Relaxed crystal structures

Cs2RuBr6 (Fm-3m), relaxed in r2SCAN+rVV10:
{"group": "Fm-3m", "cell": {"a": 10.571}, "sites": [["Cs", "8c", 0.25, 0.25, 0.25], ["Ru", "4a", 0, 0, 0], ["Br", "24e", 0.2365, 0, 0]]}

CsRbPd2Cl6 (Fm-3m), relaxed in r2SCAN+rVV10:
{"group": "Fm-3m", "cell": {"a": 9.889}, "sites": [["Cs", "4a", 0, 0, 0], ["Rb", "4b", 0.5, 0.5, 0.5], ["Pd", "8c", 0.25, 0.25, 0.25], ["Cl", "24d", 0, 0.25, 0.25]]}

Cs2HgPdCl6 (Fm-3m), relaxed in r2SCAN+rVV10:
{"group": "Fm-3m", "cell": {"a": 10.272}, "sites": [["Cs", "8c", 0.25, 0.25, 0.25], ["Pd", "4a", 0, 0, 0], ["Hg", "4b", 0.5, 0.5, 0.5], ["Cl", "24e", 0.2409, 0, 0]]}

Cs2CdPdCl6 (Fm-3m), relaxed in r2SCAN+rVV10:
{"group": "Fm-3m", "cell": {"a": 10.252}, "sites": [["Cs", "8c", 0.25, 0.25, 0.25], ["Pd", "4a", 0, 0, 0], ["Cd", "4b", 0.5, 0.5, 0.5], ["Cl", "24e", 0.2451, 0, 0]]}

Cs2PbPdCl6 (Fm-3m), relaxed in r2SCAN+rVV10:
{"group": "Fm-3m", "cell": {"a": 10.586}, "sites": [["Cs", "8c", 0.25, 0.25, 0.25], ["Pd", "4a", 0, 0, 0], ["Pb", "4b", 0.5, 0.5, 0.5], ["Cl", "24e", 0.2365, 0, 0]]}

Cs2PbPdBr6 (Fm-3m), relaxed in r2SCAN+rVV10:
{"group": "Fm-3m", "cell": {"a": 11.09}, "sites": [["Cs", "8c", 0.25, 0.25, 0.25], ["Pd", "4a", 0, 0, 0], ["Pb", "4b", 0.5, 0.5, 0.5], ["Br", "24e", 0.2371, 0, 0]]}

Cs2PdGeCl6 (Fm-3m), relaxed in r2SCAN+rVV10:
{"group": "Fm-3m", "cell": {"a": 10.189}, "sites": [["Cs", "8c", 0.25, 0.25, 0.25], ["Pd", "4a", 0, 0, 0], ["Ge", "4b", 0.5, 0.5, 0.5], ["Cl", "24e", 0.248, 0, 0]]}

CsRbNb2Cl6 (Fm-3m), relaxed in r2SCAN+rVV10:
{"group": "Fm-3m", "cell": {"a": 10.202}, "sites": [["Cs", "4a", 0, 0, 0], ["Rb", "4b", 0.5, 0.5, 0.5], ["Nb", "8c", 0.25, 0.25, 0.25], ["Cl", "24d", 0, 0.25, 0.25]]}

Cs2PbPdCl6 (Fm-3m), relaxed in r2SCANh:
{"group": "Fm-3m", "cell": {"a": 10.671}, "sites": [["Cs", "8c", 0.25, 0.25, 0.25], ["Pd", "4a", 0, 0, 0], ["Pb", "4b", 0.5, 0.5, 0.5], ["Cl", "24e", 0.2357, 0, 0]]}

Cs2AgRuCl6 (Fm-3m), relaxed in r2SCAN+rVV10:
{"group": "Fm-3m", "cell": {"a": 10.145}, "sites": [["Cs", "8c", 0.25, 0.25, 0.25], ["Ru", "4a", 0, 0, 0], ["Ag", "4b", 0.5, 0.5, 0.5], ["Cl", "24e", 0.2356, 0, 0]]}

Cs2PbPdCl6 (I4/mmm), no spin, relaxed in r2SCAN+rVV10:
{"group": "I4/mmm", "cell": {"a": 7.289, "c": 11.197}, "sites": [["Cs", "4d", 0, 0.5, 0.25], ["Pd", "2a", 0, 0, 0], ["Pb", "2b", 0, 0, 0.5], ["Cl", "4e", 0, 0, 0.2536], ["Cl", "8h", 0.2302, 0.2302, 0]]}
